Relaxed point defects in HfScMgN3 (Imm2)

Each is one defect in a periodic cell, named by the atoms that it adds and removes. Nearby atoms may have rearranged, and its site needn't be the most stable one. Unless it was free, the lattice is the bulk crystal's, which may come from another functional.

One N vacancy (Hf16Mg16N47Sc16), relaxed in r2SCAN:
95
Lattice="-6.3669 8.8738 0 6.3669 0 9.5436 12.7339 17.7475 19.0872" pbc="T T T"
Hf 0 0.017 0.017
N -1.592 4.435 1.55
N -4.775 8.876 1.55
Sc 0 4.439 3.163
Sc -3.186 8.873 3.169
N 1.595 4.437 4.719
N -1.594 8.875 4.721
Hf 1.587 6.654 4.781
Hf -1.59 11.092 4.786
N 3.176 2.218 6.329
N 0 6.658 6.322
N 3.183 6.655 6.326
N 0 11.092 6.326
Mg 3.185 4.44 6.357
Mg 0 8.873 6.367
Sc 4.781 2.218 7.931
Sc 4.763 6.639 7.919
Sc 1.604 6.671 7.919
Sc 1.586 11.092 7.931
N 4.775 4.436 8.044
N 1.592 8.875 8.044
N 3.183 6.655 9.491
N 0 11.092 9.492
N 3.202 11.092 9.487
N 0 15.532 9.49
Hf 6.367 4.42 9.56
Hf 6.367 8.751 9.574
Hf 3.192 8.877 9.55
Hf 3.192 13.307 9.55
N 4.789 8.881 11.091
Mg 1.594 11.092 11.146
N 1.592 13.308 11.094
N 4.789 13.304 11.091
N 1.578 17.755 11.091
Mg 4.757 6.64 11.155
Mg 4.736 11.092 11.187
Mg 1.61 15.514 11.155
Sc 6.367 8.877 12.709
Sc 3.181 13.311 12.712
Sc 6.367 13.308 12.709
Sc 3.186 17.747 12.712
N 6.367 6.655 12.814
N 3.184 11.092 12.811
N 6.367 11.092 12.818
N 3.183 15.529 12.808
N 7.961 8.875 14.265
Hf 7.957 11.092 14.33
N 4.773 13.309 14.265
N 7.961 13.309 14.265
Hf 4.779 15.531 14.324
Hf 7.954 15.531 14.324
N 4.772 17.747 14.263
Mg 9.549 8.871 15.901
N 9.558 11.092 15.873
Mg 6.367 13.311 15.91
Mg 9.549 13.314 15.901
N 6.367 15.527 15.865
N 9.55 15.529 15.87
Mg 6.367 17.753 15.931
N 6.367 19.966 15.874
Sc 11.092 11.092 17.427
Sc 8.009 19.966 17.427
Sc 7.971 15.513 17.463
Sc 11.13 15.545 17.463
N 11.156 8.883 17.598
N 7.959 13.309 17.588
N 11.156 13.302 17.598
N 7.944 17.756 17.598
N 9.55 15.529 19.035
N 9.531 19.966 19.031
N 6.367 24.4 19.033
Hf 12.734 13.434 19.118
Hf 9.542 17.751 19.094
Hf 9.542 22.181 19.094
N 11.142 17.75 20.638
N 7.945 22.177 20.634
Mg 11.124 15.545 20.699
Mg 7.998 19.966 20.731
Mg 11.14 19.966 20.69
Mg 7.977 24.418 20.699
Sc 12.734 17.745 22.25
Sc 9.553 22.185 22.256
N 12.734 15.529 22.357
N 9.549 19.966 22.355
N 12.734 19.966 22.358
N 9.55 24.403 22.352
N 14.329 17.747 23.806
N 11.139 22.185 23.806
Hf 11.149 19.966 23.859
Hf 14.319 19.966 23.859
Hf 11.146 24.401 23.868
Mg 15.919 17.744 25.445
Mg 12.734 22.179 25.474
N 17.509 17.749 27.131
N 14.311 22.175 27.142
